Relaxed structures from a DFT study of interstitial H in amorphous In-Ga oxide (In:Ga = 3:1)

They can include metastable forms and reference structures, such as a clean host or a free molecule. Learned potentials proposed many of the starting structures, and made any amorphous part.

A periodic cell (Ga18HIn54O108, charge +1), relaxed in HSE06:
181
Lattice="13.272 0 0 0 13.272 0 0 0 13.272" pbc="T T T"
O 7.965 12.744 0.044
O 5.834 2.383 0.147
O 8.698 7.336 0.14
O 5.176 12.883 0.209
O 8.509 4.742 0.343
O 9.174 9.845 0.342
O 3.244 2.258 0.43
O 3.634 5.155 0.424
O 11.412 2.735 0.484
O 1.08 6.943 0.521
In 12.199 0.461 0.817
O 3.559 10.47 0.763
O 5.881 7.203 0.865
Ga 12.724 10.623 0.892
In 9.555 11.748 1.026
In 6.857 0.788 1.211
In 12.732 4.157 1.208
Ga 7.405 6.101 1.194
O 11.28 5.766 1.311
O 6.34 10.321 1.25
In 9.633 2.657 1.495
In 4.701 3.662 1.472
In 12.583 7.526 1.473
O 1.489 3.964 1.614
Ga 9.165 8.559 1.689
O 6.429 4.668 2.046
In 4.951 8.901 1.963
O 11.432 11.372 1.965
In 4.208 12.083 1.968
In 2.054 1.864 2.08
In 2.298 5.975 2.1
O 0.145 9.436 2.131
O 10.902 8.384 2.344
O 0.295 0.761 2.402
O 10.686 0.993 2.433
O 7.996 1.859 2.62
O 8.511 6.801 2.624
O 3.171 7.93 2.581
Ga 10.101 5.801 2.752
O 8.518 12.16 2.792
O 5.747 0.067 2.855
O 9.383 4.143 2.962
O 2.915 0.09 3.08
O 3.741 2.777 3.091
O 12.251 3.699 3.136
O 0.478 6.636 3.161
O 8.274 9.288 3.207
In 6.954 10.945 3.302
O 3.766 5.378 3.53
O 4.869 10.699 3.468
In 7.467 3.686 3.576
In 11.655 10.114 3.631
O 5.908 7.983 3.734
In 1.563 8.727 3.719
In 12.147 1.775 3.793
O 2.05 10.777 3.932
In 9.13 0.407 4.009
In 1.078 12.696 4.055
In 4.772 1.294 4.242
Ga 7.69 7.846 4.254
O 10.829 6.108 4.438
In 12.885 5.087 4.476
Ga 3.473 3.935 4.709
In 4.4 6.983 4.712
O 5.957 3.093 4.811
O 12.522 11.819 4.753
O 0.484 1.203 4.973
O 1.572 4.316 4.996
O 13.15 9.151 5.022
O 10.445 9.372 5.132
In 3.66 11.348 5.136
O 10.757 1.078 5.154
O 7.837 6.159 5.237
O 7.758 1.034 5.416
O 2.582 7.725 5.471
O 3.339 2.282 5.634
O 7.151 11.025 5.587
O 9.062 3.7 5.736
Ga 9.53 5.447 5.666
O 9.705 12.026 5.697
O 4.725 13.064 5.741
In 11.601 7.818 5.857
O 12.229 3.582 5.989
Ga 9.053 10.325 5.979
O 8.042 8.654 6.063
Ga 11.383 12.694 6.117
O 3.878 5.148 6.232
O 13.061 6.347 6.211
Ga 0.309 10.572 6.202
O 1.669 11.917 6.219
In 1.009 2.633 6.301
In 1.869 5.856 6.496
O 5.472 7.453 6.535
O 4.276 10.033 6.524
In 6.755 12.911 6.468
In 7.279 2.815 6.573
In 10.478 2.402 6.819
In 6.225 9.442 6.845
Ga 6.907 6.364 6.88
O 10.291 6.41 7.036
O 12.295 11.393 7.296
O 6.491 4.627 7.399
In 3.021 8.736 7.447
O 11.6 0.713 7.505
In 3.92 1.328 7.453
O 5.997 1.484 7.607
In 12.251 4.993 7.716
O 1.14 9.661 7.692
O 1.029 4.212 7.784
Ga 4.69 4.609 7.848
O 11.536 8.659 7.828
O 1.749 1.399 7.897
O 9.359 10.161 8.002
O 8.683 2.212 8.129
O 1.988 7.018 8.186
In 1.566 12.593 8.162
In 9.49 8.002 8.284
O 10.968 3.624 8.442
O 7.679 7.002 8.437
O 3.824 3.169 8.492
Ga 11.296 10.446 8.526
O 7.104 12.495 8.463
O 3.606 12.722 8.486
In 0.194 8.121 8.827
O 6.046 10.108 8.821
O 4.799 5.803 9.254
O 12.428 6.345 9.258
In 7.162 1.33 9.436
In 1.906 3.142 9.379
O 3.783 8.57 9.405
In 11.761 0.45 9.497
In 5.245 12.025 9.488
In 8.63 11.557 9.597
O 10.748 11.834 9.664
In 9.572 3.429 9.883
In 3.028 6.663 10.032
O 12.357 9.615 10.037
O 0.416 12.536 9.956
O 0.048 1.993 10.136
In 6.67 6.079 10.139
Ga 5.304 9.14 10.215
H 9.2 6.463 10.316
O 7.583 3.194 10.436
O 9.774 8.406 10.492
O 8.412 0.103 10.577
O 5.54 0.536 10.571
O 1.982 4.899 10.686
O 8.706 5.748 10.733
O 10.589 1.607 10.815
O 1.078 7.563 10.761
O 2.731 2.26 11.142
In 13.163 5.835 11.102
O 6.456 7.989 11.055
O 7.687 10.603 11.197
O 10.928 4.393 11.267
O 4.877 10.734 11.277
In 0.062 10.966 11.333
In 1.296 0.704 11.389
Ga 11.411 8.611 11.354
In 12.129 2.751 11.748
O 1.912 10.124 11.73
In 8.232 8.766 11.946
O 2.909 12.835 11.909
Ga 9.313 0.629 12.043
O 6.01 5.217 11.974
O 3.722 7.412 11.96
In 4.36 1.135 12.18
O 11.698 7.008 12.181
Ga 3.326 11.123 12.338
In 7.259 3.545 12.429
O 0.158 4.35 12.498
In 1.925 8.268 12.531
In 2.219 3.819 12.602
In 10.029 5.755 12.587
O 12.292 9.587 12.681
In 6.496 11.384 12.726
O 0.28 1.564 12.912
Ga 4.874 6.347 12.869
O 8.611 2.017 13.048
O 10.627 12.973 12.954
O 0.1 12.024 13.177

A periodic cell (Ga18HIn54O108, charge -1), relaxed in r2SCAN:
181
Lattice="13.272 0 0 0 13.272 0 0 0 13.272" pbc="T T T"
O 5.843 2.406 0.131
O 8.754 7.314 0.05
O 5.223 12.933 0.219
O 8.625 4.713 0.268
O 9.206 9.841 0.282
O 3.252 2.274 0.442
O 3.685 5.201 0.382
O 11.433 2.719 0.48
O 1.127 6.944 0.472
In 12.175 0.514 0.834
O 3.438 10.673 0.841
O 6.025 7.11 0.862
Ga 12.737 10.678 0.971
In 9.525 11.747 1.022
Ga 7.481 6.032 1.145
In 6.936 0.806 1.219
In 12.752 4.183 1.201
O 6.322 10.276 1.174
O 11.336 5.776 1.27
In 12.6 7.561 1.327
In 9.643 2.756 1.494
In 4.735 3.716 1.47
O 1.516 4.005 1.638
Ga 9.186 8.55 1.619
In 4.809 8.877 1.604
O 6.537 4.599 2.018
O 11.365 11.34 2.017
In 4.202 12.214 1.994
In 2.035 1.919 2.095
In 2.344 6.021 2.057
O 0.104 9.45 2.191
O 10.896 8.271 2.327
O 0.272 0.783 2.427
O 10.667 1.005 2.435
O 8.527 6.849 2.563
O 8.049 1.914 2.654
Ga 10.179 5.939 2.709
O 3.199 7.962 2.696
O 8.299 12.246 2.66
O 5.691 0.25 2.817
O 9.424 4.271 2.946
O 3.736 2.845 3.091
O 12.259 3.701 3.123
O 0.502 6.676 3.13
O 2.88 0.168 3.153
O 8.409 9.346 3.158
In 6.906 10.802 3.274
O 3.856 5.438 3.485
O 4.842 10.838 3.478
In 7.527 3.731 3.643
O 5.963 8.169 3.62
In 11.605 10.041 3.669
In 12.12 1.796 3.835
In 1.506 8.708 3.754
In 9.103 0.357 3.979
O 2.01 10.769 3.958
In 1.049 12.686 4.056
Ga 7.717 7.874 4.164
In 4.734 1.346 4.261
In 12.905 5.131 4.429
O 10.856 6.142 4.446
In 4.42 7.162 4.562
Ga 3.54 4.003 4.676
O 5.933 3.133 4.825
O 12.521 11.765 4.764
O 1.601 4.358 4.914
O 0.439 1.157 5.025
O 7.874 6.118 5.148
O 13.115 9.093 5.089
In 3.638 11.348 5.148
O 10.734 1.027 5.163
O 10.422 9.289 5.176
O 7.747 1.003 5.423
O 9.713 11.931 5.44
O 2.595 7.759 5.498
O 3.307 2.335 5.641
O 9.067 3.614 5.627
Ga 9.551 5.362 5.58
O 7.112 11.018 5.592
O 4.663 13.106 5.782
O 12.233 3.537 5.923
O 7.979 8.636 5.922
In 11.532 7.77 5.977
Ga 9.029 10.275 6.002
Ga 11.326 12.602 6.093
In 1.091 2.646 6.224
O 3.897 5.143 6.208
O 13.073 6.338 6.218
Ga 0.275 10.544 6.221
O 1.638 11.891 6.253
In 1.906 5.879 6.432
O 5.477 7.441 6.457
In 6.706 12.886 6.462
In 7.286 2.799 6.556
O 4.268 10.043 6.562
In 10.494 2.34 6.823
Ga 6.972 6.415 6.811
In 6.242 9.414 6.849
O 10.354 6.111 7.071
O 6.571 4.645 7.343
O 12.18 11.262 7.283
In 3.92 1.311 7.449
O 11.497 0.578 7.53
In 3.016 8.743 7.498
O 6 1.497 7.614
O 1.065 4.205 7.721
In 12.288 4.911 7.669
O 1.114 9.653 7.74
Ga 4.757 4.581 7.772
O 1.747 1.382 7.875
O 9.325 10.38 7.91
O 11.385 8.516 7.972
O 8.707 2.257 8.112
O 1.946 6.999 8.166
In 1.547 12.569 8.192
O 7.732 7.058 8.365
O 3.852 3.172 8.475
O 11.117 3.466 8.486
Ga 11.151 10.342 8.535
O 7.053 12.493 8.469
O 3.588 12.722 8.526
O 5.977 10.07 8.827
In 9.822 7.136 8.9
In 0.162 8.108 8.871
O 4.892 5.808 9.13
In 1.893 3.07 9.329
O 12.245 6.341 9.251
In 7.187 1.322 9.425
In 11.7 0.388 9.537
O 3.713 8.508 9.521
In 5.229 12.009 9.519
In 8.619 11.524 9.564
In 9.599 3.532 9.846
O 10.787 11.724 9.797
In 3.035 6.483 9.899
In 6.807 6.02 10.048
O 0.398 12.53 9.974
O 0.067 1.946 10.128
O 12.381 9.563 10.098
Ga 5.276 9.116 10.244
O 7.601 3.19 10.413
O 8.964 5.717 10.361
O 8.495 0.102 10.509
O 5.592 0.52 10.604
O 1.844 4.807 10.568
O 9.799 8.527 10.592
O 1.121 7.462 10.746
O 10.589 1.633 10.848
O 2.779 2.265 11.129
In 13.109 5.772 11.079
O 6.396 7.918 11.07
O 7.602 10.596 11.147
O 11.102 4.432 11.22
O 4.83 10.723 11.289
In 1.327 0.699 11.397
In 0.01 10.985 11.363
H 3.78 6.349 11.529
Ga 11.407 8.679 11.464
In 12.18 2.728 11.748
O 1.873 10.142 11.692
O 6.149 5.285 11.946
In 8.165 8.777 11.937
O 2.95 12.845 11.879
Ga 9.313 0.617 12.04
In 4.393 1.163 12.194
O 11.742 7.036 12.199
In 7.268 3.544 12.409
In 9.998 5.81 12.368
In 2.039 8.239 12.444
Ga 3.275 11.122 12.358
O 0.215 4.335 12.521
In 2.275 3.85 12.576
In 6.458 11.419 12.693
Ga 4.929 6.506 12.764
O 12.315 9.576 12.802
O 0.331 1.568 12.94
O 10.647 12.957 12.947
O 4.002 8.172 12.984
O 8.603 1.995 13.075
O 0.1 12.053 13.221
O 7.988 12.747 13.22

A periodic cell (Ga18HIn54O108, charge -1), relaxed in HSE06:
181
Lattice="13.272 0 0 0 13.272 0 0 0 13.272" pbc="T T T"
O 8.777 7.337 0.037
O 5.83 2.414 0.092
O 8.605 4.746 0.218
O 5.213 12.927 0.192
O 9.166 9.859 0.311
O 3.24 2.271 0.438
O 3.679 5.182 0.386
O 11.442 2.712 0.48
O 1.116 6.957 0.51
In 12.193 0.48 0.83
O 3.461 10.692 0.847
O 6.031 7.086 0.859
Ga 12.706 10.638 0.968
In 9.517 11.751 1.047
Ga 7.491 6.021 1.143
In 6.907 0.826 1.18
In 12.743 4.175 1.194
O 6.292 10.277 1.191
O 11.377 5.793 1.324
In 9.663 2.665 1.482
In 4.729 3.692 1.451
In 12.634 7.545 1.46
O 1.503 4.008 1.624
Ga 9.212 8.536 1.619
In 4.81 8.856 1.595
O 6.534 4.562 1.997
O 11.365 11.331 2.024
In 4.219 12.224 1.999
In 2.04 1.925 2.098
In 2.339 6.021 2.07
O 0.134 9.462 2.209
O 10.925 8.355 2.325
O 0.287 0.787 2.415
O 10.692 0.974 2.44
O 8.557 6.811 2.548
O 8.063 1.848 2.629
Ga 10.163 5.844 2.71
O 3.196 7.978 2.705
O 8.32 12.196 2.708
O 5.649 0.333 2.762
O 9.41 4.189 2.897
O 2.876 0.173 3.144
O 3.723 2.873 3.088
O 12.279 3.686 3.126
O 0.521 6.672 3.172
O 8.392 9.301 3.151
In 6.917 10.766 3.281
O 3.825 5.461 3.506
O 4.875 10.907 3.512
In 7.526 3.653 3.592
O 5.952 8.158 3.617
In 11.609 10.062 3.691
In 12.131 1.781 3.824
In 1.526 8.74 3.777
In 9.115 0.324 3.996
O 2.03 10.792 4.002
In 1.06 12.695 4.063
Ga 7.707 7.864 4.173
In 4.716 1.365 4.253
In 12.889 5.115 4.441
O 10.842 6.107 4.434
In 4.405 7.179 4.563
Ga 3.5 4.021 4.678
O 5.974 3.097 4.807
O 12.537 11.782 4.77
O 1.583 4.364 4.932
O 0.464 1.179 5.003
O 13.12 9.112 5.095
O 10.747 1.029 5.158
O 7.884 6.15 5.162
O 10.433 9.287 5.192
In 3.658 11.371 5.17
O 7.785 0.995 5.439
O 9.733 11.922 5.447
O 2.591 7.761 5.505
O 3.314 2.35 5.637
O 9.075 3.63 5.634
Ga 9.543 5.378 5.6
O 7.11 11.038 5.615
O 4.673 13.132 5.775
O 12.242 3.538 5.936
O 7.96 8.667 5.916
In 11.54 7.78 5.994
Ga 9.031 10.278 6.017
Ga 11.336 12.602 6.099
In 1.083 2.652 6.23
O 3.873 5.142 6.217
O 13.06 6.336 6.212
Ga 0.281 10.548 6.245
O 1.631 11.894 6.296
In 1.893 5.888 6.439
O 5.474 7.457 6.438
In 7.3 2.802 6.546
In 6.709 12.905 6.464
O 4.255 10.031 6.553
In 10.493 2.338 6.813
Ga 6.947 6.416 6.803
In 6.232 9.431 6.844
O 10.352 6.144 7.073
O 6.552 4.645 7.306
O 12.164 11.248 7.279
In 3.936 1.339 7.444
O 11.5 0.582 7.529
In 3.01 8.743 7.5
O 6.01 1.515 7.607
O 1.062 4.203 7.723
In 12.292 4.91 7.67
O 1.105 9.614 7.738
Ga 4.752 4.586 7.768
O 1.763 1.403 7.871
O 9.317 10.379 7.925
O 11.375 8.506 7.995
O 8.705 2.254 8.104
O 1.962 6.995 8.172
In 1.575 12.611 8.206
O 7.705 7.069 8.35
O 3.85 3.181 8.476
O 11.085 3.49 8.455
Ga 11.145 10.339 8.54
O 7.055 12.512 8.469
O 3.609 12.748 8.513
O 5.963 10.102 8.814
In 9.774 7.172 8.877
In 0.171 8.096 8.886
O 4.896 5.808 9.127
O 12.312 6.317 9.243
In 1.898 3.085 9.331
In 7.191 1.328 9.42
In 11.71 0.372 9.527
O 3.736 8.506 9.505
In 5.236 12.035 9.521
In 8.615 11.539 9.566
In 9.598 3.521 9.833
O 10.776 11.731 9.781
In 3.049 6.49 9.901
O 0.411 12.518 9.971
O 0.067 1.945 10.118
In 6.792 6.07 10.051
O 12.396 9.565 10.099
Ga 5.284 9.143 10.232
O 8.947 5.739 10.322
O 7.629 3.17 10.42
O 8.469 0.101 10.527
O 5.573 0.551 10.58
O 1.862 4.809 10.578
O 9.805 8.533 10.588
O 10.604 1.596 10.837
O 1.136 7.46 10.763
O 2.764 2.268 11.132
In 13.128 5.767 11.079
O 6.423 7.96 11.052
O 11.053 4.39 11.218
O 7.608 10.613 11.157
O 4.835 10.74 11.286
In 1.32 0.706 11.379
Ga 11.425 8.654 11.449
In 0.038 10.965 11.371
H 3.758 6.36 11.536
In 12.164 2.714 11.74
O 1.886 10.127 11.733
O 6.132 5.289 11.916
In 8.19 8.802 11.938
O 2.931 12.846 11.865
Ga 9.312 0.616 12.039
O 11.718 6.991 12.133
In 4.377 1.156 12.177
In 9.963 5.823 12.3
In 7.264 3.556 12.393
Ga 3.284 11.134 12.368
O 0.203 4.318 12.506
In 2.034 8.223 12.467
In 2.264 3.846 12.576
In 6.466 11.409 12.713
Ga 4.92 6.477 12.782
O 12.313 9.56 12.784
O 0.295 1.533 12.906
O 3.989 8.137 13.013
O 10.619 12.97 12.985
O 8.595 2.001 13.063
O 0.07 12.017 13.222
O 7.973 12.746 13.255

A periodic cell (Ga18HIn54O108, charge -1), relaxed in r2SCAN:
181
Lattice="13.272 0 0 0 13.272 0 0 0 13.272" pbc="T T T"
O 8.633 1.899 0.009
O 5.876 2.378 0.188
O 5.202 12.923 0.241
O 9.122 9.809 0.254
O 3.279 2.288 0.424
O 8.741 4.646 0.357
O 3.654 5.193 0.375
O 11.451 2.715 0.49
O 1.112 6.989 0.504
In 12.154 0.556 0.847
O 3.493 10.475 0.763
O 5.809 7.403 0.877
Ga 7.326 6.085 0.953
Ga 12.689 10.684 0.963
In 9.502 11.725 0.956
In 12.759 4.185 1.213
In 7.027 0.777 1.274
O 11.321 5.754 1.26
In 12.535 7.551 1.312
O 6.277 10.448 1.277
In 4.745 3.709 1.47
In 9.679 2.866 1.589
Ga 9.047 8.573 1.618
O 1.519 3.986 1.658
In 4.224 12.12 1.941
In 2.044 1.878 2.047
O 6.47 4.733 2.027
In 4.886 8.982 1.975
O 11.302 11.308 2.009
In 2.305 6.003 2.08
O 0.007 9.431 2.194
O 10.762 8.161 2.294
O 0.275 0.776 2.435
O 10.685 1.086 2.489
O 8.384 6.913 2.493
O 3.134 7.952 2.633
O 8.368 12.377 2.607
O 8.025 2.018 2.728
Ga 10.12 6.103 2.668
O 5.784 0.077 2.884
O 9.415 4.409 3.05
O 2.91 0.1 3.075
O 3.753 2.783 3.07
O 12.235 3.699 3.123
O 0.465 6.664 3.12
O 8.281 9.416 3.148
In 6.923 11.051 3.318
O 3.824 5.388 3.463
O 4.813 10.747 3.48
In 7.481 3.873 3.642
O 5.873 8.074 3.722
In 1.472 8.688 3.737
In 11.578 10.083 3.689
In 12.148 1.815 3.887
O 1.984 10.755 3.931
In 9.115 0.463 3.99
In 1.049 12.684 4.026
Ga 7.666 7.904 4.145
In 4.783 1.315 4.23
In 12.878 5.128 4.421
O 10.864 6.199 4.416
Ga 3.513 3.957 4.662
In 4.395 7.012 4.689
O 5.913 3.139 4.807
O 12.516 11.78 4.757
O 1.581 4.338 4.925
O 0.471 1.142 5.038
O 7.883 6.128 5.115
O 13.086 9.101 5.075
O 10.376 9.269 5.132
In 3.605 11.364 5.134
O 10.75 1.032 5.202
O 9.71 11.922 5.387
O 7.761 1.022 5.476
Ga 9.571 5.338 5.497
O 2.56 7.74 5.478
O 3.311 2.312 5.623
O 7.095 11.061 5.573
O 9.049 3.609 5.66
O 4.668 13.102 5.766
O 12.224 3.512 5.913
In 11.505 7.759 5.943
O 7.943 8.655 5.91
Ga 9.015 10.283 5.984
Ga 11.293 12.605 6.101
In 1.09 2.639 6.247
O 3.872 5.183 6.16
O 13.055 6.329 6.205
Ga 0.258 10.566 6.197
O 1.641 11.906 6.234
In 1.865 5.864 6.457
O 5.49 7.435 6.507
O 4.24 10.048 6.525
In 6.703 12.909 6.497
In 7.238 2.841 6.573
Ga 7.029 6.451 6.797
In 6.202 9.428 6.818
In 10.439 2.337 6.854
O 10.354 6.077 7.026
O 6.499 4.707 7.291
O 12.162 11.277 7.262
In 2.957 8.761 7.444
In 3.934 1.347 7.454
O 11.398 0.554 7.574
In 12.255 4.898 7.646
O 6.007 1.486 7.652
O 1.043 4.212 7.742
O 1.076 9.685 7.709
Ga 4.71 4.715 7.798
O 1.774 1.396 7.888
O 11.38 8.513 7.933
O 9.344 10.411 7.883
O 8.656 2.341 8.149
O 1.875 7.028 8.16
In 1.575 12.578 8.182
O 3.849 3.241 8.43
O 7.802 7.039 8.356
O 11.145 3.427 8.502
Ga 11.162 10.33 8.518
O 7.077 12.467 8.486
O 3.612 12.739 8.537
In 0.121 8.105 8.823
O 5.98 10.049 8.808
In 9.877 7.068 8.903
O 4.713 6.007 9.092
O 12.179 6.332 9.235
In 1.935 3.129 9.35
O 3.615 8.654 9.435
In 7.253 1.257 9.452
In 5.244 11.969 9.517
In 11.672 0.355 9.565
In 8.645 11.47 9.581
O 10.842 11.659 9.842
In 9.653 3.55 9.882
In 6.795 5.989 9.974
In 2.965 6.648 9.975
O 0.406 12.56 9.967
O 0.145 2.007 10.148
H 6.412 4.306 10.112
O 12.391 9.546 10.078
Ga 5.227 9.05 10.18
O 9.033 5.683 10.384
O 8.628 0.047 10.479
O 9.808 8.533 10.548
O 5.651 0.447 10.646
O 1.944 4.873 10.629
O 7.957 2.773 10.744
O 1.008 7.478 10.729
O 10.676 1.612 10.907
O 6.405 7.861 10.958
O 2.841 2.263 11.114
In 13.066 5.759 11.067
O 7.57 10.565 11.13
O 11.183 4.441 11.238
O 4.822 10.657 11.289
In 13.208 11.025 11.345
In 1.364 0.717 11.384
Ga 11.405 8.671 11.435
O 1.822 10.16 11.692
In 12.241 2.728 11.771
In 8.147 8.729 11.846
O 3.714 7.423 11.889
O 2.957 12.835 11.918
Ga 9.315 0.664 12.05
In 4.436 1.152 12.204
O 11.724 7.05 12.225
Ga 3.271 11.097 12.322
In 10.009 5.778 12.401
In 1.893 8.28 12.443
In 7.352 3.504 12.518
O 0.247 4.365 12.539
O 6.372 5.412 12.545
In 2.276 3.83 12.572
In 6.438 11.398 12.687
O 12.281 9.595 12.78
Ga 4.883 6.46 12.887
O 0.397 1.569 12.973
O 10.649 12.962 12.96
O 0.074 12.056 13.231
O 7.963 12.715 13.163
O 8.633 7.268 13.258

A periodic cell (Ga18HIn54O108, charge -1), relaxed in HSE06:
181
Lattice="13.272 0 0 0 13.272 0 0 0 13.272" pbc="T T T"
O 5.869 2.375 0.146
O 5.186 12.904 0.203
O 8.732 4.638 0.318
O 9.113 9.799 0.263
O 3.263 2.277 0.429
O 3.634 5.175 0.398
O 11.458 2.686 0.481
O 1.102 7.004 0.54
In 12.159 0.528 0.835
O 3.52 10.526 0.787
O 5.769 7.391 0.898
Ga 7.304 6.069 0.951
Ga 12.632 10.629 0.986
In 9.471 11.706 0.985
In 7.017 0.796 1.246
In 12.755 4.149 1.204
O 11.355 5.716 1.259
O 6.284 10.423 1.282
In 4.744 3.681 1.44
In 12.551 7.512 1.409
In 9.685 2.838 1.551
Ga 9.033 8.531 1.598
O 1.507 3.986 1.658
In 4.242 12.164 1.95
O 6.457 4.694 2.021
In 4.867 8.993 1.977
O 11.254 11.251 2.035
In 2.05 1.895 2.069
In 2.293 6.011 2.1
O 10.719 8.05 2.26
O 13.23 9.424 2.263
O 0.287 0.773 2.416
O 10.696 1.063 2.484
O 8.347 6.874 2.48
Ga 10.116 6.092 2.647
O 3.105 7.987 2.634
O 8.346 12.349 2.64
O 8.057 1.988 2.697
O 5.741 0.187 2.824
O 9.419 4.383 2.997
O 2.906 0.122 3.072
O 3.749 2.829 3.073
O 12.274 3.67 3.13
O 8.28 9.373 3.136
O 0.469 6.661 3.155
In 6.942 10.992 3.323
O 3.785 5.436 3.497
O 4.839 10.8 3.482
In 7.508 3.833 3.598
O 5.849 8.095 3.731
In 1.472 8.717 3.765
In 11.594 10.168 3.776
In 12.156 1.787 3.864
In 9.13 0.449 3.98
O 2 10.781 3.975
In 1.076 12.707 4.035
Ga 7.646 7.884 4.136
In 4.784 1.361 4.231
In 12.861 5.111 4.428
O 10.862 6.173 4.409
Ga 3.466 3.991 4.662
In 4.382 7.038 4.711
O 5.989 3.112 4.795
O 12.547 11.832 4.772
O 1.564 4.351 4.948
O 0.51 1.184 5.002
O 7.897 6.149 5.127
O 13.1 9.139 5.114
O 10.389 9.245 5.131
In 3.631 11.38 5.144
O 10.764 1.034 5.198
O 9.763 11.883 5.342
O 7.822 1.004 5.494
Ga 9.574 5.358 5.513
O 2.555 7.756 5.496
O 3.337 2.342 5.621
O 7.099 11.082 5.576
O 9.072 3.628 5.665
O 4.682 13.123 5.744
O 12.238 3.517 5.937
O 7.923 8.683 5.885
In 11.52 7.758 5.951
Ga 9.018 10.275 5.975
Ga 11.299 12.615 6.104
O 3.854 5.196 6.17
O 13.05 6.327 6.198
In 1.078 2.657 6.256
Ga 0.281 10.579 6.252
O 1.643 11.916 6.285
In 1.855 5.885 6.468
O 5.503 7.445 6.501
O 4.235 10.03 6.507
In 6.705 12.929 6.486
In 7.266 2.843 6.561
In 10.448 2.341 6.847
Ga 7.024 6.445 6.793
In 6.201 9.44 6.81
O 10.367 6.106 7.027
O 6.495 4.702 7.276
O 12.138 11.267 7.258
In 3.95 1.379 7.447
In 2.95 8.776 7.462
O 11.406 0.559 7.575
O 6.019 1.501 7.632
In 12.265 4.903 7.649
O 1.049 4.227 7.746
O 1.076 9.676 7.745
Ga 4.711 4.719 7.791
O 1.792 1.424 7.875
O 9.32 10.411 7.868
O 11.387 8.512 7.951
O 8.665 2.331 8.136
O 1.876 7.043 8.169
In 1.593 12.634 8.204
O 7.813 7.037 8.339
O 3.854 3.25 8.435
O 11.115 3.459 8.481
Ga 11.134 10.321 8.506
O 7.07 12.487 8.476
O 3.625 12.77 8.523
O 5.964 10.085 8.79
In 9.881 7.071 8.903
In 0.121 8.109 8.851
O 4.711 6.008 9.082
O 12.205 6.322 9.232
In 7.263 1.265 9.441
In 1.949 3.158 9.354
O 3.637 8.648 9.435
In 5.241 12.004 9.517
In 11.636 0.29 9.555
In 8.611 11.47 9.569
O 10.782 11.639 9.809
In 9.649 3.566 9.868
In 6.796 6.03 9.949
In 2.975 6.65 9.972
O 0.388 12.556 9.974
O 0.19 2.05 10.135
H 6.436 4.361 10.14
O 12.406 9.566 10.104
Ga 5.242 9.082 10.169
O 9.052 5.694 10.363
O 8.601 0.038 10.493
O 9.821 8.536 10.546
O 5.635 0.487 10.612
O 1.962 4.884 10.639
O 7.956 2.797 10.711
O 1.001 7.461 10.737
O 10.705 1.55 10.901
O 6.424 7.89 10.931
O 2.855 2.279 11.124
In 13.057 5.739 11.067
O 7.571 10.565 11.139
O 11.166 4.402 11.239
In 1.371 0.744 11.348
O 4.83 10.679 11.282
Ga 11.422 8.656 11.435
In 13.27 11 11.382
In 12.24 2.704 11.749
O 1.857 10.136 11.741
In 8.167 8.733 11.835
O 3.692 7.39 11.899
O 2.938 12.832 11.877
Ga 9.32 0.635 12.054
In 4.425 1.144 12.188
O 11.698 7.011 12.171
Ga 3.293 11.114 12.341
In 9.998 5.769 12.38
In 1.877 8.244 12.443
In 7.345 3.508 12.485
O 0.249 4.337 12.526
In 2.276 3.832 12.572
O 6.34 5.398 12.577
In 6.442 11.378 12.706
O 12.313 9.539 12.794
O 0.353 1.512 12.924
Ga 4.854 6.442 12.915
O 10.62 12.937 13.002
O 8.624 1.896 13.246
O 8.609 7.262 13.242
O 7.946 12.705 13.194
O 0.032 12 13.265
